Relaxed crystal structures

TiS3 (P21/m), relaxed in PBE:
{"group": "P2_1/m", "cell": {"a": 5.031, "b": 3.418, "c": 9.715, "beta": 94.66}, "sites": [["Ti", "2e", 0.2283, 0.25, 0.3617], ["S", "2e", -0.0003, 0.25, 0.7938], ["S", "2e", 0.5919, 0.25, 0.7933], ["S", "2e", 0.7429, 0.25, 0.4546]]}

TiS (R-3m), relaxed in PBE:
{"group": "R-3m", "cell": {"a": 3.447, "c": 26.661}, "sites": [["Ti", "3b", 0, 0, 0.5], ["Ti", "6c", 0, 0, 0.3818], ["S", "3a", 0, 0, 0], ["S", "6c", 0, 0, 0.2232]]}

Ti9S10 (P-6m2), relaxed in PBE:
{"group": "P-6m2", "cell": {"a": 3.29, "c": 32.481}, "sites": [["Ti", "1a", 0, 0, 0], ["Ti", "2g", 0, 0, 0.0987], ["Ti", "2g", 0, 0, 0.1975], ["Ti", "2g", 0, 0, 0.2965], ["Ti", "2g", 0, 0, 0.3967], ["S", "2h", "1/3", "2/3", 0.0494], ["S", "2h", "1/3", "2/3", 0.1481], ["S", "2h", "1/3", "2/3", 0.2468], ["S", "2h", "1/3", "2/3", 0.3449], ["S", "2i", "2/3", "1/3", 0.4409]]}

Ti2S (P4/nmm), relaxed in PBE:
{"group": "P4/nmm", "origin": 2, "cell": {"a": 3.446, "c": 8.125}, "sites": [["Ti", "2c", 0.25, 0.25, 0.0644], ["Ti", "2c", 0.25, 0.25, 0.7099], ["S", "2c", 0.25, 0.25, 0.3684]]}

Ti5S8 (C2/m), relaxed in PBE:
{"group": "C2/m", "cell": {"a": 11.856, "b": 6.862, "c": 8.357, "beta": 135.81}, "sites": [["Ti", "2a", 0, 0, 0], ["Ti", "4i", 0.245, 0, 0.5003], ["Ti", "4h", 0, 0.2361, 0.5], ["S", "4i", 0.2944, 0, 0.2579], ["S", "4i", 0.7916, 0, 0.2509], ["S", "8j", 0.5381, 0.2503, 0.2459]]}
